Relaxed surfaces of LaCu3Fe4O12 (Im-3)

Miller indices refer to the conventional cell with roughly a = 7.4 Å. A slab's termination, or an adsorbate's site, needn't be the most stable one. Unless it was free, the lattice is the bulk crystal's, which may come from another functional.

A (110) slab (6 Cu, 8 Fe, 2 La and 24 O atoms, net moment 28 μB), relaxed in r2SCAN with the first 16 atoms held:
40
Lattice="6.359 0 0 -2.1197 5.9953 0 0 0 25.3652" pbc="T T F"
Fe 1.06 1.499 11.343
Cu 4.239 1.499 11.343
O 1.582 3.378 11.26
Cu 0 4.496 11.343
Fe 3.179 4.496 11.343
O -1.582 5.615 11.426
O -0.538 1.986 12.353
O 2.187 5.841 12.353
O 2.052 1.296 13.012
O 3.701 3.629 13.012
O -0.068 4.544 13.28
La 0 0 13.939
Fe 3.179 0 13.939
Fe -1.06 2.998 13.939
Cu 2.12 2.998 13.939
O 4.307 1.451 14.598
O 1.766 0.53 7.88
O 4.328 4.154 7.88
O 4.143 1.567 8.153
Cu -2.026 5.929 8.636
La 2.223 2.924 8.715
Fe 3.183 0.044 8.808
Fe 5.259 2.979 8.808
O 0.209 4.349 9.259
O 0.108 1.712 9.474
O 2.662 5.323 9.474
O 2.664 1.028 10.375
O 4.158 3.141 10.375
O 0.533 2.384 14.808
O 2.169 4.698 14.808
O 2.009 0.21 15.625
O 4.711 4.031 15.625
Cu 4.299 1.456 16.532
Fe 1.054 1.637 16.519
Cu 0.002 4.495 16.547
Fe 3.048 4.457 16.519
O 5.858 0.354 16.568
O 2.763 2.543 16.773
O 0.096 2.78 17.357
O 1.651 4.979 17.357

A (100) slab (9 Cu, 12 Fe, 3 La and 36 O atoms, net moment 42 μB), relaxed in r2SCAN with the first 20 atoms held:
60
Lattice="7.3427 0 0 0 7.3427 0 0 0 25.3431" pbc="T T F"
O 1.428 3.671 11.491
O 5.914 3.671 11.491
O 0 1.311 11.609
O 0 6.032 11.609
Fe 1.836 1.836 12.016
Fe 5.507 1.836 12.016
Fe 1.836 5.507 12.016
Fe 5.507 5.507 12.016
O 3.671 2.36 12.423
O 3.671 4.982 12.423
O 2.243 0 12.541
O 5.1 0 12.541
La 0 0 13.852
Cu 3.671 0 13.852
O 1.311 2.243 13.852
O 6.032 2.243 13.852
Cu 0 3.671 13.852
Cu 3.671 3.671 13.852
O 1.311 5.1 13.852
O 6.032 5.1 13.852
O 2.076 0 7.862
O 5.268 0 7.854
O 3.665 2.184 8.07
O 3.665 5.159 8.07
Fe 1.856 1.72 8.399
Fe 5.484 1.719 8.395
Fe 1.856 5.622 8.399
Fe 5.484 5.623 8.395
O 1.479 3.671 8.727
O 5.859 3.671 8.722
O 0.002 1.41 8.775
O 0.002 5.933 8.775
Cu 0 0 10.138
La 3.672 3.671 10.089
Cu 7.341 3.671 10.069
O 4.983 1.398 10.248
O 4.983 5.945 10.248
Cu 3.672 0 10.275
O 2.36 1.399 10.257
O 2.36 5.943 10.257
O 2.235 0 15.122
O 5.111 0 15.163
O 3.682 2.351 15.259
O 3.682 4.992 15.259
Fe 1.941 1.835 15.655
Fe 1.941 5.508 15.655
Fe 5.452 1.761 15.789
Fe 5.452 5.581 15.789
O 0.004 1.413 16.166
O 0.004 5.93 16.166
O 5.61 3.671 16.349
O 1.753 3.671 16.357
Cu 0.008 3.671 16.708
Cu 0.85 0 17.223
O 2.263 1.33 17.542
O 4.863 1.457 17.498
O 4.863 5.885 17.498
O 2.263 6.013 17.542
Cu 3.65 0 17.571
La 3.682 3.671 17.604

A (211) slab (12 Cu, 16 Fe, 4 La and 48 O atoms, net moment 56 μB), relaxed in r2SCAN with the first 32 atoms held:
80
Lattice="6.359 0 0 0 10.3842 0 0 0 28.4164" pbc="T T F"
O 2.658 8.798 11.984
O 2.052 6.119 12.269
O 4.307 4.533 12.423
O 4.172 0.659 12.519
Fe 1.06 2.596 12.471
Cu 4.239 2.596 12.471
Fe 1.06 7.788 12.471
Cu 4.239 7.788 12.471
O 0.068 9.457 12.674
O 5.821 6.778 12.958
O 0.538 4.265 13.339
O 2.658 2.513 13.59
O 0.068 1.586 13.815
La 2.12 0 13.97
Fe 5.299 0 13.97
Cu 2.12 5.192 13.97
Fe 5.299 5.192 13.97
O 4.172 8.798 14.125
O 1.582 7.871 14.351
O 3.701 6.119 14.601
O 4.777 3.606 14.982
O 4.172 0.927 15.266
O 0.068 9.725 15.421
Cu 0 2.596 15.469
Fe 3.179 2.596 15.469
O 6.291 5.851 15.517
Cu 0 7.788 15.469
Fe 3.179 7.788 15.469
O 2.187 4.265 15.672
O 1.582 1.586 15.956
O 2.658 9.457 16.337
O 4.777 7.705 16.587
O 2.004 1.181 7.647
O 6.103 8.925 8.062
La 4.052 10.293 8.055
Fe 0.909 10.332 8.337
O 3.806 7.88 8.468
O 0.363 3.438 8.98
O 6.021 0.986 9.217
Cu 1.992 2.56 9.324
O 2.203 9.59 9.443
Cu 2.198 7.657 9.478
Fe 5.241 7.905 9.519
Fe 5.252 2.675 9.575
O 2.2 5.783 9.64
O 3.636 1.667 9.713
O 4.429 4.251 9.746
O 0.502 7.619 10.4
O 4.736 9.563 10.379
O 4.432 6.807 10.77
La 0.086 5.169 10.887
Fe 3.214 5.167 10.944
Fe 3.147 0.025 11.029
Cu 6.276 0.087 11.039
O 2.021 3.546 11.069
O 5.823 2.625 11.431
O 1.568 0.922 11.572
O 2.197 6.762 16.812
Fe 1.037 5.238 16.934
La 4.252 5.195 16.968
Cu 4.215 10.374 17.006
Fe 1.035 0.051 17.113
O 6.27 3.678 17.053
O 3.742 2.639 17.44
O 5.755 0.965 17.616
O 0.615 8.763 18.128
O 2.182 4.51 18.303
O 6.235 6.167 18.349
O 1.971 0.71 18.377
Cu 2.051 2.583 18.41
Fe 5.37 2.576 18.409
Cu 2.222 7.837 18.415
Fe 5.329 7.895 18.4
O 4.349 9.287 18.576
O 3.706 6.845 19.086
O 0.433 2.737 19.434
O 4.638 4.151 19.458
Cu 0.052 4.791 19.823
Fe 3.074 5.199 19.821
O 1.585 5.341 20.697

A (310) slab (15 Cu, 20 Fe, 5 La and 60 O atoms, net moment 71.9 μB), relaxed in r2SCAN with the first 32 atoms held:
100
Lattice="7.3427 0 0 -3.6714 11.6099 0 0 0 27.2499" pbc="T T F"
O 2.243 5.888 11.718
O 5.1 5.888 11.718
O 0 9.897 11.672
O 0 2.101 11.837
Fe 1.836 2.322 12.464
Fe 5.507 2.322 12.464
Cu 0 8.127 12.464
Cu 3.671 8.127 12.464
O 3.671 2.542 13.091
O -2.243 10.366 13.21
O 2.243 10.366 13.21
O 0 6.357 13.256
O 1.311 3.935 13.431
O 6.032 3.935 13.431
Cu 0 0 13.625
La 3.671 0 13.625
Fe -1.836 5.805 13.625
Fe 1.836 5.805 13.625
O -2.36 7.675 13.819
O 2.36 7.675 13.819
O 1.428 1.244 14.04
O 5.914 1.244 14.04
O 3.671 5.253 13.994
O 0 9.067 14.159
Cu 0 3.483 14.786
Cu 3.671 3.483 14.786
Fe -1.836 9.288 14.786
Fe 1.836 9.288 14.786
O 3.671 9.508 15.412
O -1.428 5.722 15.532
O 1.428 5.722 15.532
O 3.671 1.713 15.578
O -3.113 10.893 7.245
Fe -1.699 11.587 7.951
O 3.775 3.616 8.237
O -1.393 7.999 8.709
O 1.449 8.024 8.678
O 2.453 1.5 8.778
Cu 3.764 5.322 8.759
La 3.57 9.342 8.847
O 1.919 5.233 8.942
O 5.284 1.514 8.993
Fe 1.914 3.304 9.041
Fe 5.454 3.253 8.998
O 5.6 5.141 8.964
Cu 0.032 9.184 9.067
O 0.013 3.01 9.233
O -1.373 10.439 9.366
O 3.748 6.951 9.497
O 1.392 10.42 9.529
Cu 3.772 1.05 10.134
Cu -0.293 1.255 10.102
Fe 1.825 7.003 10.11
Fe -1.787 7.075 10.137
O 3.605 11.048 10.708
O -0.02 7.068 10.758
O 2.262 3.393 10.916
O 5.075 3.398 10.92
O -2.394 8.665 11.136
O 2.346 8.598 11.167
La -0.029 4.629 11.307
Fe 1.804 10.399 11.276
Fe -1.88 10.472 11.307
Cu 3.671 4.638 11.39
O 5 0.636 11.534
O 2.372 0.66 11.458
O 1.32 10.95 15.739
O -1.301 10.925 15.807
Fe 1.798 1.148 15.945
Cu 0.003 6.952 15.893
Fe 5.456 1.182 15.971
La 3.669 6.994 15.982
O 6.028 2.976 16.096
O 1.285 2.992 16.173
O -1.398 8.181 16.317
O 1.417 8.178 16.287
O -0.082 0.603 16.441
O 3.739 4.476 16.447
Fe 5.546 4.641 17.053
Fe 1.714 4.668 17.122
Cu 0.088 10.408 17.092
Cu 3.502 10.434 17.277
O 5.049 1.228 17.722
O -0.093 4.69 17.673
O 2.241 1.213 18.002
O 2.288 6.337 18.086
O 5.031 6.349 18.138
O 3.748 8.641 18.057
Cu 3.664 2.448 18.212
Fe -1.716 8.085 18.226
Fe 1.697 8.154 18.218
La -0.149 2.301 18.274
O 1.469 9.856 18.263
O -1.189 9.885 18.435
O 5.013 3.736 18.651
O 2.329 3.758 18.693
O 0.004 7.649 18.693
Cu 3.656 5.198 18.823
Fe -1.894 11.397 19.052
O -3.634 11.539 19.07

A (100) slab (9 Cu, 12 Fe, 3 La and 36 O atoms, net moment 42 μB), relaxed in r2SCAN with the first 28 atoms held:
60
Lattice="7.3427 0 0 0 7.3427 0 0 0 26.6541" pbc="T T F"
O 1.428 3.671 11.491
O 5.914 3.671 11.491
O 0 1.311 11.609
O 0 6.032 11.609
Fe 1.836 1.836 12.016
Fe 5.507 1.836 12.016
Fe 1.836 5.507 12.016
Fe 5.507 5.507 12.016
O 3.671 2.36 12.423
O 3.671 4.982 12.423
O 2.243 0 12.541
O 5.1 0 12.541
La 0 0 13.852
Cu 3.671 0 13.852
O 1.311 2.243 13.852
O 6.032 2.243 13.852
Cu 0 3.671 13.852
Cu 3.671 3.671 13.852
O 1.311 5.1 13.852
O 6.032 5.1 13.852
O 2.243 0 15.163
O 5.1 0 15.163
O 3.671 2.36 15.28
O 3.671 4.982 15.28
Fe 1.836 1.836 15.687
Fe 5.507 1.836 15.687
Fe 1.836 5.507 15.687
Fe 5.507 5.507 15.687
O 5.3 0 7.729
O 3.593 2.099 8.007
O 3.593 5.244 8.007
Fe 5.488 1.699 8.345
Fe 5.488 5.643 8.345
Fe 1.832 1.876 8.476
Fe 1.832 5.466 8.476
O 0.057 1.342 8.683
O 5.838 3.671 8.712
O 0.057 6.001 8.683
O 1.385 3.671 8.81
Cu 0.004 0 10.123
La 3.733 3.671 10.117
Cu 7.285 3.671 10.114
Cu 3.695 0 10.249
O 2.368 1.381 10.221
O 4.994 1.402 10.2
O 4.994 5.941 10.2
O 2.368 5.961 10.221
O 7.316 1.349 16.094
O 7.316 5.993 16.094
O 5.856 3.671 16.155
O 1.47 3.671 16.41
Cu 0.811 0 17.228
O 4.924 1.458 17.339
O 4.924 5.885 17.339
Cu 3.68 0 17.413
O 2.259 1.324 17.496
Cu 7.25 3.671 17.481
O 2.259 6.019 17.496
La 3.831 3.671 17.59
O 6.025 3.671 18.734

A (301) slab (15 Cu, 20 Fe, 5 La and 60 O atoms, net moment 69.9 μB), relaxed in r2SCAN with the first 39 atoms held:
100
Lattice="7.3427 0 0 3.6714 11.6099 0 0 0 27.2499" pbc="T T F"
O 2.36 4.45 11.561
O 4.982 4.45 11.561
O 5.914 9.702 11.93
O 8.771 9.702 11.93
Fe 1.836 0 12.012
Fe 5.507 0 12.012
Cu 3.671 5.805 12.012
Cu 7.343 5.805 12.012
O 1.428 1.907 12.095
O 5.914 1.907 12.095
O 2.36 7.16 12.464
O 4.982 7.16 12.464
O 3.671 0.369 12.565
O 7.343 4.11 12.953
Fe 1.836 3.483 13.173
Fe 5.507 3.483 13.173
La 3.671 9.288 13.173
Cu 7.343 9.288 13.173
O 3.671 2.856 13.394
O 7.343 6.597 13.782
O 4.982 11.416 13.883
O 9.703 11.416 13.883
Cu 3.671 1.161 14.334
Cu 7.343 1.161 14.334
O 2.243 5.059 14.251
O 5.1 5.059 14.251
Fe 5.507 6.966 14.334
Fe 9.178 6.966 14.334
O 5.914 8.873 14.417
O 8.771 8.873 14.417
O 1.311 2.516 14.786
O 6.032 2.516 14.786
O 3.671 7.335 14.887
O 7.343 11.075 15.275
Cu 3.671 4.644 15.495
La 7.343 4.644 15.495
Fe 5.507 10.449 15.495
Fe 9.178 10.449 15.495
O 3.671 9.822 15.716
O 8.69 5.025 7.998
O 3.582 9.097 8.051
O 3.674 1.267 8.176
O 7.341 0.395 8.479
Fe 1.81 1.1 8.632
Fe 5.531 1.091 8.634
La 7.478 7.035 8.586
Cu 3.734 7.453 8.714
O 3.78 4.243 9.243
O 5.259 6.392 9.195
O 6.077 8.994 9.364
O 8.627 9.027 9.4
O 5.935 2.742 9.521
Cu 3.672 10.298 9.529
O 1.462 2.713 9.553
Fe 1.892 4.68 9.573
Fe 5.472 4.629 9.716
O 2.246 6.625 9.746
Cu 7.339 10.357 9.776
O 2.351 0.1 10.172
O 4.977 0.117 10.172
O 7.267 5.034 10.187
O 3.756 8.694 10.677
La 3.661 2.338 10.827
Cu 7.355 2.357 10.824
Fe 9.16 8.144 10.895
Fe 5.56 8.168 10.876
O 7.295 7.453 11.085
O 3.659 11.223 11.409
O 3.599 1.891 16.107
O 6.073 6.795 16.161
O 8.708 6.768 16.261
Fe 1.848 2.286 16.555
O 2.233 4.065 16.626
Cu 3.659 8.063 16.593
Cu 7.387 8.091 16.604
O 1.432 0.391 16.664
O 5.903 0.382 16.695
Fe 5.531 2.309 16.735
O 5.084 4.297 16.825
O 7.374 2.67 17.144
O 6.123 9.417 17.082
O 8.589 9.474 17.12
O 3.717 6.366 17.536
Fe 5.504 5.912 17.783
La 3.653 0.113 17.952
Cu 3.682 11.517 17.97
O 7.238 5.254 18.089
Fe 9.219 6.047 18.059
O 3.656 8.795 18.324
O 2.15 2.162 18.416
O 4.857 2.187 18.454
Cu 8.151 3.629 18.598
Fe 5.375 9.065 18.708
Cu 3.552 3.438 18.763
Fe 9.315 9.202 18.779
O 5.8 7.36 18.898
O 8.75 7.592 19.084
O 5.228 10.757 19.114
O 9.535 10.895 19.129
O 2.277 4.684 19.285
